Relaxed surfaces of ZrAl8C7 (R-3m)

Miller indices refer to the conventional cell with roughly a = 3.3 Å, c = 57.8 Å. A slab's termination, or an adsorbate's site, needn't be the most stable one. Unless it was free, the lattice is the bulk crystal's, which may come from another functional.

A (10-14) slab with O added as an adsorbate (48 Al, 42 C, 1 O and 6 Zr atoms), relaxed in HSE06+D4 with the first 60 atoms held:
97
Lattice="6.6855 0 0 0 19.6582 0 0 0 23.5551" pbc="T T F"
Al 0 15.955 6.486
Al 3.343 15.955 6.486
C 0 14.074 6.631
C 3.343 14.074 6.631
Al 0 12.187 7.068
Al 3.343 12.187 7.068
C 1.671 16.976 7.064
C 5.014 16.976 7.064
Al 1.671 7.581 7.195
Al 5.014 7.581 7.195
C 1.671 5.713 7.348
C 5.014 5.713 7.348
Al 1.671 14.101 7.607
Al 5.014 14.101 7.607
Al 1.671 3.824 7.766
Al 5.014 3.824 7.766
Zr 0 18.513 7.796
Zr 3.343 18.513 7.796
C 0 8.606 7.852
C 3.343 8.606 7.852
C 1.671 11.701 7.893
C 5.014 11.701 7.893
Al 0 5.731 8.339
Al 3.343 5.731 8.339
C 1.671 0.308 8.421
C 5.014 0.308 8.421
Al 1.671 9.832 8.41
Al 5.014 9.832 8.41
C 0 3.351 8.6
C 3.343 3.351 8.6
Al 0 1.451 9.016
Al 3.343 1.451 9.016
Al 1.671 16.47 9.152
Al 5.014 16.47 9.152
C 1.671 14.583 9.536
C 5.014 14.583 9.536
Al 1.671 12.485 9.772
Al 5.014 12.485 9.772
C 0 17.551 9.848
C 3.343 17.551 9.848
Al 0 8.1 9.859
Al 3.343 8.1 9.859
C 0 6.21 10.267
C 3.343 6.21 10.267
Al 0 4.103 10.496
Al 3.343 4.103 10.496
C 1.671 9.261 10.528
C 5.014 9.261 10.528
Zr 1.671 19.09 10.528
Zr 5.014 19.09 10.528
Al 0 14.418 10.559
Al 3.343 14.418 10.559
C 0 12.312 10.788
C 3.343 12.312 10.788
C 0 0.97 11.207
C 3.343 0.97 11.207
Al 0 10.421 11.196
Al 3.343 10.421 11.196
Al 1.671 6.036 11.283
Al 5.014 6.036 11.283
C 1.671 3.937 11.49
C 5.014 3.935 11.5
Al 5.014 2.043 11.864
Al 1.671 2.05 11.864
Al 3.416 17.043 11.914
Al 6.612 17.043 11.914
C 3.346 15.18 12.438
C 6.682 15.18 12.438
C 1.671 18.166 12.545
Al 1.671 8.691 12.613
Al 5.014 8.682 12.615
C 5.014 18.202 12.607
Al 3.344 12.786 12.698
Al 6.685 12.786 12.698
C 1.671 6.834 13.145
C 5.014 6.817 13.151
C -0.001 9.919 13.185
C 3.343 9.919 13.185
Al 1.671 14.699 13.248
Al 5.014 14.692 13.261
Zr 0.015 19.654 13.276
Zr 3.327 19.655 13.276
Al 1.671 4.375 13.411
Al 5.014 4.44 13.405
C 1.671 12.813 13.677
C 5.014 12.809 13.682
Al 1.671 10.943 13.819
Al 5.014 10.939 13.817
C 5.014 1.497 13.941
C 1.672 1.589 13.904
Al 0.009 6.324 13.945
Al 3.334 6.324 13.945
O 1.671 18.3 13.943
C 3.345 4.439 14.378
C 6.683 4.439 14.378
Al 3.356 2.564 14.495
Al 6.673 2.564 14.495

A (10-14) slab with S added as an adsorbate (48 Al, 42 C, 1 S and 6 Zr atoms), relaxed in HSE06+D4 with the first 60 atoms held:
97
Lattice="6.6855 0 0 0 19.6582 0 0 0 23.5551" pbc="T T F"
Al 0 15.955 6.486
Al 3.343 15.955 6.486
C 0 14.074 6.631
C 3.343 14.074 6.631
Al 0 12.187 7.068
Al 3.343 12.187 7.068
C 1.671 16.976 7.064
C 5.014 16.976 7.064
Al 1.671 7.581 7.195
Al 5.014 7.581 7.195
C 1.671 5.713 7.348
C 5.014 5.713 7.348
Al 1.671 14.101 7.607
Al 5.014 14.101 7.607
Al 1.671 3.824 7.766
Al 5.014 3.824 7.766
Zr 0 18.513 7.796
Zr 3.343 18.513 7.796
C 0 8.606 7.852
C 3.343 8.606 7.852
C 1.671 11.701 7.893
C 5.014 11.701 7.893
Al 0 5.731 8.339
Al 3.343 5.731 8.339
C 1.671 0.308 8.421
C 5.014 0.308 8.421
Al 1.671 9.832 8.41
Al 5.014 9.832 8.41
C 0 3.351 8.6
C 3.343 3.351 8.6
Al 0 1.451 9.016
Al 3.343 1.451 9.016
Al 1.671 16.47 9.152
Al 5.014 16.47 9.152
C 1.671 14.583 9.536
C 5.014 14.583 9.536
Al 1.671 12.485 9.772
Al 5.014 12.485 9.772
C 0 17.551 9.848
C 3.343 17.551 9.848
Al 0 8.1 9.859
Al 3.343 8.1 9.859
C 0 6.21 10.267
C 3.343 6.21 10.267
Al 0 4.103 10.496
Al 3.343 4.103 10.496
C 1.671 9.261 10.528
C 5.014 9.261 10.528
Zr 1.671 19.09 10.528
Zr 5.014 19.09 10.528
Al 0 14.418 10.559
Al 3.343 14.418 10.559
C 0 12.312 10.788
C 3.343 12.312 10.788
C 0 0.97 11.207
C 3.343 0.97 11.207
Al 0 10.421 11.196
Al 3.343 10.421 11.196
Al 1.671 6.036 11.283
Al 5.014 6.036 11.283
C 1.671 3.933 11.502
C 5.014 3.934 11.492
Al 1.671 2.044 11.861
Al 5.015 2.047 11.877
Al 0.063 17.041 11.916
Al 3.28 17.04 11.917
C 0.003 15.177 12.431
C 3.34 15.177 12.431
C 5.015 18.121 12.532
Al 1.671 8.683 12.617
Al 5.014 8.694 12.619
C 1.671 18.21 12.6
Al 3.347 12.815 12.696
Al 6.681 12.815 12.696
C 5.014 6.828 13.147
C 1.671 6.814 13.151
C 3.344 9.917 13.183
C 6.684 9.917 13.183
Zr 0.024 0.001 13.293
Zr 3.317 0.003 13.292
Al 1.671 14.704 13.26
Al 5.014 14.737 13.284
Al 1.671 4.439 13.408
Al 5.014 4.4 13.406
C 1.672 12.817 13.676
C 5.014 12.832 13.685
Al 1.672 10.949 13.807
Al 5.014 10.959 13.814
C 5.015 1.565 13.915
Al 3.349 6.329 13.949
Al 6.679 6.329 13.949
C 1.672 1.5 13.954
S 5.013 17.882 14.304
C 0.001 4.439 14.378
C 3.342 4.439 14.378
Al 3.346 2.566 14.503
Al 6.683 2.566 14.502

A (10-14) slab (24 Al, 21 C and 3 Zr atoms), relaxed in RPBE:
48
Lattice="3.3761 0 0 0 19.8836 0 0 0 23.6481" pbc="T T F"
Al 0 16.163 7.743
C 0 14.256 7.874
Al 0 12.348 8.327
C 1.688 17.191 8.32
Al 1.688 7.667 8.461
C 1.688 5.774 8.607
Al 1.688 14.306 8.871
Al 1.688 3.866 9.038
C 0 8.7 9.12
C 1.688 11.833 9.146
Zr 0 18.73 9.084
Al 0 5.813 9.621
C 1.688 0.301 9.697
Al 1.688 9.948 9.687
C 0 3.371 9.87
Al 0 1.454 10.311
Al 1.688 16.676 10.435
C 1.688 14.766 10.826
Al 1.688 12.633 11.044
C 0 17.761 11.143
Al 0 8.19 11.153
C 0 6.277 11.574
Al 0 4.136 11.786
C 1.688 9.369 11.824
Zr 1.688 19.31 11.824
Al 0 14.601 11.862
C 0 12.46 12.074
C 0 0.976 12.505
Al 0 10.547 12.495
Al 1.688 6.104 12.604
C 1.688 3.971 12.823
Al 1.688 2.061 13.213
Al 0 17.283 13.337
C 0 15.366 13.778
Al 1.688 8.789 13.961
Al 0 12.924 14.027
C 1.688 18.436 13.951
C 1.688 6.905 14.502
C 0 10.037 14.528
Zr 0 0.007 14.564
Al 1.688 14.871 14.61
Al 1.688 4.431 14.777
C 1.688 12.963 15.041
Al 1.688 11.07 15.187
C 1.688 1.546 15.328
Al 0 6.389 15.321
C 0 4.481 15.774
Al 0 2.574 15.905

A (10-14) slab with O added as an adsorbate (48 Al, 42 C, 1 O and 6 Zr atoms), relaxed in RPBE with the first 60 atoms held:
97
Lattice="6.7523 0 0 0 19.8836 0 0 0 23.6481" pbc="T T F"
Al 0 16.163 6.493
Al 3.376 16.163 6.493
C 0 14.256 6.624
C 3.376 14.256 6.624
Al 0 12.348 7.077
Al 3.376 12.348 7.077
C 1.688 17.191 7.07
C 5.064 17.191 7.07
Al 1.688 7.667 7.211
Al 5.064 7.667 7.211
C 1.688 5.774 7.357
C 5.064 5.774 7.357
Al 1.688 14.306 7.621
Al 5.064 14.306 7.621
Al 1.688 3.866 7.788
Al 5.064 3.866 7.788
Zr 0 18.73 7.834
Zr 3.376 18.73 7.834
C 0 8.7 7.87
C 3.376 8.7 7.87
C 1.688 11.833 7.896
C 5.064 11.833 7.896
C 1.688 0.301 8.447
C 5.064 0.301 8.447
Al 0 5.813 8.371
Al 3.376 5.813 8.371
Al 1.688 9.948 8.437
Al 5.064 9.948 8.437
C 0 3.371 8.62
C 3.376 3.371 8.62
Al 0 1.454 9.061
Al 3.376 1.454 9.061
Al 1.688 16.676 9.185
Al 5.064 16.676 9.185
C 1.688 14.766 9.576
C 5.064 14.766 9.576
Al 1.688 12.633 9.794
Al 5.064 12.633 9.794
Al 0 8.19 9.903
Al 3.376 8.19 9.903
C 0 17.761 9.893
C 3.376 17.761 9.893
C 0 6.277 10.324
C 3.376 6.277 10.324
Al 0 4.136 10.536
Al 3.376 4.136 10.536
C 1.688 9.369 10.574
C 5.064 9.369 10.574
Al 0 14.601 10.612
Al 3.376 14.601 10.612
Zr 1.688 19.31 10.574
Zr 5.064 19.31 10.574
C 0 12.46 10.824
C 3.376 12.46 10.824
Al 0 10.547 11.245
Al 3.376 10.547 11.245
C 0 0.976 11.255
C 3.376 0.976 11.255
Al 1.688 6.104 11.354
Al 5.064 6.104 11.354
C 1.688 3.973 11.562
C 5.064 3.972 11.57
Al 1.688 2.059 11.946
Al 5.064 2.055 11.941
Al 3.456 17.245 11.993
Al 6.673 17.245 11.993
C 3.38 15.36 12.526
C 6.749 15.36 12.526
C 1.688 18.354 12.638
Al 1.688 8.793 12.711
Al 5.064 8.783 12.712
C 5.065 18.407 12.698
Al 3.377 12.925 12.776
Al 6.751 12.925 12.776
C 1.688 6.912 13.251
C 5.064 6.895 13.258
C 0 10.037 13.277
C 3.377 10.037 13.277
Al 1.688 14.874 13.358
Al 5.064 14.866 13.37
Zr 0.009 19.876 13.358
Zr 3.366 19.877 13.358
Al 1.688 4.393 13.519
Al 5.064 4.459 13.512
C 1.688 12.966 13.788
C 5.064 12.96 13.794
Al 1.688 11.073 13.938
Al 5.064 11.067 13.936
C 1.688 1.596 14.024
C 5.064 1.504 14.056
Al 0.009 6.386 14.071
Al 3.367 6.386 14.071
O 1.688 18.49 14.056
C 3.379 4.477 14.515
C 6.75 4.476 14.515
Al 3.389 2.572 14.633
Al 6.74 2.572 14.633

A (10-14) slab with O added as an adsorbate (48 Al, 42 C, 1 O and 6 Zr atoms), relaxed in RPBE with the first 60 atoms held:
97
Lattice="6.7523 0 0 0 19.8836 0 0 0 23.6481" pbc="T T F"
Al 0 16.163 6.493
Al 3.376 16.163 6.493
C 0 14.256 6.624
C 3.376 14.256 6.624
Al 0 12.348 7.077
Al 3.376 12.348 7.077
C 1.688 17.191 7.07
C 5.064 17.191 7.07
Al 1.688 7.667 7.211
Al 5.064 7.667 7.211
C 1.688 5.774 7.357
C 5.064 5.774 7.357
Al 1.688 14.306 7.621
Al 5.064 14.306 7.621
Al 1.688 3.866 7.788
Al 5.064 3.866 7.788
Zr 0 18.73 7.834
Zr 3.376 18.73 7.834
C 0 8.7 7.87
C 3.376 8.7 7.87
C 1.688 11.833 7.896
C 5.064 11.833 7.896
C 1.688 0.301 8.447
C 5.064 0.301 8.447
Al 0 5.813 8.371
Al 3.376 5.813 8.371
Al 1.688 9.948 8.437
Al 5.064 9.948 8.437
C 0 3.371 8.62
C 3.376 3.371 8.62
Al 0 1.454 9.061
Al 3.376 1.454 9.061
Al 1.688 16.676 9.185
Al 5.064 16.676 9.185
C 1.688 14.766 9.576
C 5.064 14.766 9.576
Al 1.688 12.633 9.794
Al 5.064 12.633 9.794
Al 0 8.19 9.903
Al 3.376 8.19 9.903
C 0 17.761 9.893
C 3.376 17.761 9.893
C 0 6.277 10.324
C 3.376 6.277 10.324
Al 0 4.136 10.536
Al 3.376 4.136 10.536
C 1.688 9.369 10.574
C 5.064 9.369 10.574
Al 0 14.601 10.612
Al 3.376 14.601 10.612
Zr 1.688 19.31 10.574
Zr 5.064 19.31 10.574
C 0 12.46 10.824
C 3.376 12.46 10.824
Al 0 10.547 11.245
Al 3.376 10.547 11.245
C 0 0.976 11.255
C 3.376 0.976 11.255
Al 1.688 6.104 11.354
Al 5.064 6.104 11.354
C 1.688 3.961 11.598
C 5.064 3.968 11.572
Al 1.688 2.036 11.921
Al 5.064 2.048 11.984
Al 0 17.27 12.064
Al 3.376 17.27 12.064
C -0.001 15.356 12.528
C 3.377 15.356 12.528
C 1.688 18.387 12.625
Al 1.688 8.79 12.706
Al 5.064 8.797 12.702
C 5.064 18.431 12.721
Al 0 12.939 12.775
Al 3.376 12.939 12.775
C 5.064 6.913 13.248
C 1.688 6.898 13.257
C 0.001 10.027 13.277
C 3.376 10.027 13.277
Al 1.688 14.875 13.365
Al 5.064 14.876 13.366
Zr 0.014 19.833 13.369
Zr 3.363 19.833 13.369
Al 1.688 4.515 13.53
Al 5.064 4.49 13.5
C 1.688 12.963 13.79
C 5.064 12.963 13.79
Al 1.688 11.072 13.931
Al 5.064 11.072 13.935
C 5.065 1.524 14.119
Al 3.384 6.424 14.085
Al 6.745 6.424 14.085
C 1.688 1.584 14.313
C 3.383 4.511 14.516
C 6.746 4.512 14.516
Al 3.449 2.621 14.689
Al 6.68 2.621 14.689
O 1.689 0.22 14.829

A (10-14) slab with O added as an adsorbate (48 Al, 42 C, 1 O and 6 Zr atoms, net moment 0.3 μB), relaxed in RPBE with the first 60 atoms held:
97
Lattice="6.7523 0 0 0 19.8836 0 0 0 23.6481" pbc="T T F"
Al 0 16.163 6.493
Al 3.376 16.163 6.493
C 0 14.256 6.624
C 3.376 14.256 6.624
Al 0 12.348 7.077
Al 3.376 12.348 7.077
C 1.688 17.191 7.07
C 5.064 17.191 7.07
Al 1.688 7.667 7.211
Al 5.064 7.667 7.211
C 1.688 5.774 7.357
C 5.064 5.774 7.357
Al 1.688 14.306 7.621
Al 5.064 14.306 7.621
Al 1.688 3.866 7.788
Al 5.064 3.866 7.788
Zr 0 18.73 7.834
Zr 3.376 18.73 7.834
C 0 8.7 7.87
C 3.376 8.7 7.87
C 1.688 11.833 7.896
C 5.064 11.833 7.896
C 1.688 0.301 8.447
C 5.064 0.301 8.447
Al 0 5.813 8.371
Al 3.376 5.813 8.371
Al 1.688 9.948 8.437
Al 5.064 9.948 8.437
C 0 3.371 8.62
C 3.376 3.371 8.62
Al 0 1.454 9.061
Al 3.376 1.454 9.061
Al 1.688 16.676 9.185
Al 5.064 16.676 9.185
C 1.688 14.766 9.576
C 5.064 14.766 9.576
Al 1.688 12.633 9.794
Al 5.064 12.633 9.794
Al 0 8.19 9.903
Al 3.376 8.19 9.903
C 0 17.761 9.893
C 3.376 17.761 9.893
C 0 6.277 10.324
C 3.376 6.277 10.324
Al 0 4.136 10.536
Al 3.376 4.136 10.536
C 1.688 9.369 10.574
C 5.064 9.369 10.574
Al 0 14.601 10.612
Al 3.376 14.601 10.612
Zr 1.688 19.31 10.574
Zr 5.064 19.31 10.574
C 0 12.46 10.824
C 3.376 12.46 10.824
Al 0 10.547 11.245
Al 3.376 10.547 11.245
C 0 0.976 11.255
C 3.376 0.976 11.255
Al 1.688 6.104 11.354
Al 5.064 6.104 11.354
C 1.688 3.969 11.569
C 5.064 3.969 11.57
Al 1.688 2.055 11.958
Al 5.064 2.055 11.958
Al 3.384 17.274 12.07
Al 6.743 17.275 12.07
C 3.378 15.336 12.523
C 6.749 15.336 12.523
Al 1.688 8.773 12.689
Al 5.065 8.782 12.707
C 1.687 18.398 12.702
C 5.064 18.413 12.697
Al 3.381 13.014 12.759
Al 6.746 13.014 12.759
Zr 3.381 -0.002 13.309
C 1.687 6.899 13.253
C 5.063 6.903 13.255
C 0.004 10.031 13.273
C 3.373 10.03 13.273
Zr 0.003 19.881 13.309
Al 5.064 14.907 13.406
Al 1.687 4.416 13.523
Al 5.063 4.413 13.524
Al 1.687 15.091 13.451
C 5.064 12.985 13.8
Al 5.064 11.087 13.912
C 1.688 12.955 13.915
Al 1.689 11.004 13.974
C 1.687 1.537 14.072
C 5.063 1.537 14.073
Al 3.375 6.377 14.068
Al 6.751 6.377 14.069
C 3.375 4.469 14.518
C 6.751 4.47 14.518
Al 3.374 2.56 14.649
Al 6.751 2.561 14.649
O 1.688 14.021 14.899

A (10-14) slab with O added as an adsorbate (48 Al, 42 C, 1 O and 6 Zr atoms), relaxed in RPBE with the first 60 atoms held:
97
Lattice="6.7523 0 0 0 19.8836 0 0 0 23.6481" pbc="T T F"
Al 0 16.163 6.493
Al 3.376 16.163 6.493
C 0 14.256 6.624
C 3.376 14.256 6.624
Al 0 12.348 7.077
Al 3.376 12.348 7.077
C 1.688 17.191 7.07
C 5.064 17.191 7.07
Al 1.688 7.667 7.211
Al 5.064 7.667 7.211
C 1.688 5.774 7.357
C 5.064 5.774 7.357
Al 1.688 14.306 7.621
Al 5.064 14.306 7.621
Al 1.688 3.866 7.788
Al 5.064 3.866 7.788
Zr 0 18.73 7.834
Zr 3.376 18.73 7.834
C 0 8.7 7.87
C 3.376 8.7 7.87
C 1.688 11.833 7.896
C 5.064 11.833 7.896
C 1.688 0.301 8.447
C 5.064 0.301 8.447
Al 0 5.813 8.371
Al 3.376 5.813 8.371
Al 1.688 9.948 8.437
Al 5.064 9.948 8.437
C 0 3.371 8.62
C 3.376 3.371 8.62
Al 0 1.454 9.061
Al 3.376 1.454 9.061
Al 1.688 16.676 9.185
Al 5.064 16.676 9.185
C 1.688 14.766 9.576
C 5.064 14.766 9.576
Al 1.688 12.633 9.794
Al 5.064 12.633 9.794
Al 0 8.19 9.903
Al 3.376 8.19 9.903
C 0 17.761 9.893
C 3.376 17.761 9.893
C 0 6.277 10.324
C 3.376 6.277 10.324
Al 0 4.136 10.536
Al 3.376 4.136 10.536
C 1.688 9.369 10.574
C 5.064 9.369 10.574
Al 0 14.601 10.612
Al 3.376 14.601 10.612
Zr 1.688 19.31 10.574
Zr 5.064 19.31 10.574
C 0 12.46 10.824
C 3.376 12.46 10.824
Al 0 10.547 11.245
Al 3.376 10.547 11.245
C 0 0.976 11.255
C 3.376 0.976 11.255
Al 1.688 6.104 11.354
Al 5.064 6.104 11.354
C 1.687 3.963 11.578
C 5.063 3.98 11.569
Al 1.632 2.051 11.939
Al 5.075 2.073 11.957
Al 0.019 17.282 12.098
Al 3.38 17.278 12.087
C 0.003 15.364 12.531
C 3.38 15.366 12.531
Al 1.684 8.806 12.703
Al 5.066 8.772 12.719
C 1.698 18.435 12.717
C 5.092 18.438 12.71
Al 0.002 12.924 12.777
Al 3.379 12.921 12.777
C 1.678 6.938 13.238
C 5.064 6.872 13.267
C 3.38 10.035 13.278
C 6.75 10.038 13.278
Zr 3.424 19.88 13.281
Al 1.692 14.869 13.362
Al 5.068 14.868 13.361
Zr 0.017 19.879 13.375
Al 5.055 4.512 13.502
Al 1.66 4.279 13.563
C 1.691 12.96 13.79
C 5.067 12.961 13.79
Al 1.69 11.069 13.945
Al 5.065 11.069 13.93
C 5.023 1.549 14.008
C 1.81 1.603 14.055
Al 0.029 6.381 14.077
Al 3.336 6.392 14.059
C 3.369 4.494 14.526
Al 3.467 2.604 14.648
C 6.728 4.474 14.554
Al 6.518 2.602 14.807
O 0.841 1.161 15.138

A (10-14) slab with O added as an adsorbate (48 Al, 42 C, 1 O and 6 Zr atoms), relaxed in RPBE with the first 60 atoms held:
97
Lattice="6.7523 0 0 0 19.8836 0 0 0 23.6481" pbc="T T F"
Al 0 16.163 6.493
Al 3.376 16.163 6.493
C 0 14.256 6.624
C 3.376 14.256 6.624
Al 0 12.348 7.077
Al 3.376 12.348 7.077
C 1.688 17.191 7.07
C 5.064 17.191 7.07
Al 1.688 7.667 7.211
Al 5.064 7.667 7.211
C 1.688 5.774 7.357
C 5.064 5.774 7.357
Al 1.688 14.306 7.621
Al 5.064 14.306 7.621
Al 1.688 3.866 7.788
Al 5.064 3.866 7.788
Zr 0 18.73 7.834
Zr 3.376 18.73 7.834
C 0 8.7 7.87
C 3.376 8.7 7.87
C 1.688 11.833 7.896
C 5.064 11.833 7.896
C 1.688 0.301 8.447
C 5.064 0.301 8.447
Al 0 5.813 8.371
Al 3.376 5.813 8.371
Al 1.688 9.948 8.437
Al 5.064 9.948 8.437
C 0 3.371 8.62
C 3.376 3.371 8.62
Al 0 1.454 9.061
Al 3.376 1.454 9.061
Al 1.688 16.676 9.185
Al 5.064 16.676 9.185
C 1.688 14.766 9.576
C 5.064 14.766 9.576
Al 1.688 12.633 9.794
Al 5.064 12.633 9.794
Al 0 8.19 9.903
Al 3.376 8.19 9.903
C 0 17.761 9.893
C 3.376 17.761 9.893
C 0 6.277 10.324
C 3.376 6.277 10.324
Al 0 4.136 10.536
Al 3.376 4.136 10.536
C 1.688 9.369 10.574
C 5.064 9.369 10.574
Al 0 14.601 10.612
Al 3.376 14.601 10.612
Zr 1.688 19.31 10.574
Zr 5.064 19.31 10.574
C 0 12.46 10.824
C 3.376 12.46 10.824
Al 0 10.547 11.245
Al 3.376 10.547 11.245
C 0 0.976 11.255
C 3.376 0.976 11.255
Al 1.688 6.104 11.354
Al 5.064 6.104 11.354
C 1.688 3.968 11.572
C 5.064 3.969 11.572
Al 1.689 2.061 11.964
Al 5.062 2.062 11.964
Al 0.001 17.304 12.078
Al 3.371 17.272 12.086
C 3.361 15.345 12.536
C 6.748 15.407 12.511
Al 5.033 8.781 12.698
Al 3.376 13.031 12.744
C 1.69 18.443 12.699
C 5.058 18.438 12.699
Al 1.818 8.781 12.827
Al 6.743 12.76 12.821
C 3.425 10.03 13.237
Zr 3.374 -0.001 13.313
Zr 6.749 0.012 13.314
C 1.698 6.883 13.252
C 5.063 6.897 13.26
C 6.498 10.108 13.253
Al 5.088 14.895 13.347
Al 1.642 14.869 13.352
Al 1.692 4.427 13.527
Al 5.067 4.427 13.526
C 1.693 12.953 13.8
C 5.04 13.007 13.809
Al 4.938 11.125 13.955
C 1.688 1.543 14.08
C 5.068 1.542 14.079
Al 0.003 6.385 14.073
Al 3.383 6.369 14.085
Al 1.997 11.123 14.112
O 0.859 9.71 14.22
C 0.003 4.478 14.521
C 3.38 4.467 14.528
Al 0.002 2.572 14.656
Al 3.379 2.563 14.657

A (10-14) slab with CO added as an adsorbate (48 Al, 43 C, 1 O and 6 Zr atoms), relaxed in RPBE with the first 60 atoms held:
98
Lattice="6.7523 0 0 0 19.8836 0 0 0 23.6481" pbc="T T F"
Al 0 16.163 6.493
Al 3.376 16.163 6.493
C 0 14.256 6.624
C 3.376 14.256 6.624
Al 0 12.348 7.077
Al 3.376 12.348 7.077
C 1.688 17.191 7.07
C 5.064 17.191 7.07
Al 1.688 7.667 7.211
Al 5.064 7.667 7.211
C 1.688 5.774 7.357
C 5.064 5.774 7.357
Al 1.688 14.306 7.621
Al 5.064 14.306 7.621
Al 1.688 3.866 7.788
Al 5.064 3.866 7.788
Zr 0 18.73 7.834
Zr 3.376 18.73 7.834
C 0 8.7 7.87
C 3.376 8.7 7.87
C 1.688 11.833 7.896
C 5.064 11.833 7.896
C 1.688 0.301 8.447
C 5.064 0.301 8.447
Al 0 5.813 8.371
Al 3.376 5.813 8.371
Al 1.688 9.948 8.437
Al 5.064 9.948 8.437
C 0 3.371 8.62
C 3.376 3.371 8.62
Al 0 1.454 9.061
Al 3.376 1.454 9.061
Al 1.688 16.676 9.185
Al 5.064 16.676 9.185
C 1.688 14.766 9.576
C 5.064 14.766 9.576
Al 1.688 12.633 9.794
Al 5.064 12.633 9.794
Al 0 8.19 9.903
Al 3.376 8.19 9.903
C 0 17.761 9.893
C 3.376 17.761 9.893
C 0 6.277 10.324
C 3.376 6.277 10.324
Al 0 4.136 10.536
Al 3.376 4.136 10.536
C 1.688 9.369 10.574
C 5.064 9.369 10.574
Al 0 14.601 10.612
Al 3.376 14.601 10.612
Zr 1.688 19.31 10.574
Zr 5.064 19.31 10.574
C 0 12.46 10.824
C 3.376 12.46 10.824
Al 0 10.547 11.245
Al 3.376 10.547 11.245
C 0 0.976 11.255
C 3.376 0.976 11.255
Al 1.688 6.104 11.354
Al 5.064 6.104 11.354
C 1.688 3.959 11.565
C 5.064 3.962 11.565
Al 5.064 2.035 11.943
Al 3.522 17.29 11.935
Al 6.607 17.29 11.935
Al 1.688 2.031 11.951
C 0.002 15.315 12.546
C 3.374 15.315 12.546
Al 1.688 8.687 12.617
Al 5.064 8.758 12.716
C 5.064 18.364 12.712
Al 3.378 13.138 12.758
Al 6.75 13.138 12.758
C 1.688 18.072 12.768
Al 1.688 16.046 13.146
C 1.688 6.863 13.263
C 5.064 6.893 13.264
C 3.388 10.008 13.268
C 6.741 10.008 13.268
Zr 3.396 19.849 13.292
Zr 6.733 19.849 13.292
Al 5.064 14.975 13.448
Al 5.064 4.347 13.523
Al 1.688 4.376 13.515
C 5.064 13.022 13.812
Al 1.688 10.839 13.894
Al 5.064 11.109 13.856
C 1.688 12.792 13.94
C 1.688 1.486 14.075
C 5.064 1.506 14.053
Al 3.384 6.329 14.07
Al 6.744 6.329 14.07
C 0.001 4.424 14.515
C 3.375 4.424 14.515
Al 0.01 2.507 14.637
Al 3.366 2.507 14.637
C 1.686 13.432 15.092
O 1.683 14.054 16.09

A (10-14) slab with CO added as an adsorbate (48 Al, 43 C, 1 O and 6 Zr atoms), relaxed in RPBE with the first 60 atoms held:
98
Lattice="6.7523 0 0 0 19.8836 0 0 0 23.6481" pbc="T T F"
Al 0 16.163 6.493
Al 3.376 16.163 6.493
C 0 14.256 6.624
C 3.376 14.256 6.624
Al 0 12.348 7.077
Al 3.376 12.348 7.077
C 1.688 17.191 7.07
C 5.064 17.191 7.07
Al 1.688 7.667 7.211
Al 5.064 7.667 7.211
C 1.688 5.774 7.357
C 5.064 5.774 7.357
Al 1.688 14.306 7.621
Al 5.064 14.306 7.621
Al 1.688 3.866 7.788
Al 5.064 3.866 7.788
Zr 0 18.73 7.834
Zr 3.376 18.73 7.834
C 0 8.7 7.87
C 3.376 8.7 7.87
C 1.688 11.833 7.896
C 5.064 11.833 7.896
C 1.688 0.301 8.447
C 5.064 0.301 8.447
Al 0 5.813 8.371
Al 3.376 5.813 8.371
Al 1.688 9.948 8.437
Al 5.064 9.948 8.437
C 0 3.371 8.62
C 3.376 3.371 8.62
Al 0 1.454 9.061
Al 3.376 1.454 9.061
Al 1.688 16.676 9.185
Al 5.064 16.676 9.185
C 1.688 14.766 9.576
C 5.064 14.766 9.576
Al 1.688 12.633 9.794
Al 5.064 12.633 9.794
Al 0 8.19 9.903
Al 3.376 8.19 9.903
C 0 17.761 9.893
C 3.376 17.761 9.893
C 0 6.277 10.324
C 3.376 6.277 10.324
Al 0 4.136 10.536
Al 3.376 4.136 10.536
C 1.688 9.369 10.574
C 5.064 9.369 10.574
Al 0 14.601 10.612
Al 3.376 14.601 10.612
Zr 1.688 19.31 10.574
Zr 5.064 19.31 10.574
C 0 12.46 10.824
C 3.376 12.46 10.824
Al 0 10.547 11.245
Al 3.376 10.547 11.245
C 0 0.976 11.255
C 3.376 0.976 11.255
Al 1.688 6.104 11.354
Al 5.064 6.104 11.354
C 1.688 3.959 11.564
C 5.064 3.961 11.566
Al 5.064 2.034 11.947
Al 3.503 17.275 11.937
Al 6.626 17.275 11.937
Al 1.688 2.03 11.952
C 0.017 15.31 12.533
C 3.359 15.31 12.533
Al 1.688 8.704 12.622
Al 5.064 8.765 12.726
Al 3.395 13.138 12.745
Al 6.733 13.138 12.745
C 5.064 18.355 12.705
C 1.688 18.076 12.786
C 1.688 6.874 13.261
C 5.064 6.895 13.264
C 3.387 10.022 13.272
C 6.741 10.022 13.272
Al 1.688 16.034 13.251
Zr 3.395 19.842 13.293
Zr 6.734 19.842 13.293
Al 5.064 14.99 13.419
Al 1.688 4.371 13.515
Al 5.064 4.354 13.522
C 5.064 13.031 13.814
Al 5.064 11.117 13.856
Al 1.687 10.836 13.95
C 1.688 12.785 13.996
C 1.688 1.487 14.072
C 5.064 1.501 14.056
Al 3.381 6.331 14.068
Al 6.747 6.331 14.068
C 0.001 4.425 14.513
C 3.375 4.425 14.513
Al 0.008 2.506 14.635
Al 3.368 2.506 14.635
C 1.688 13.829 14.763
O 1.688 14.929 15.256
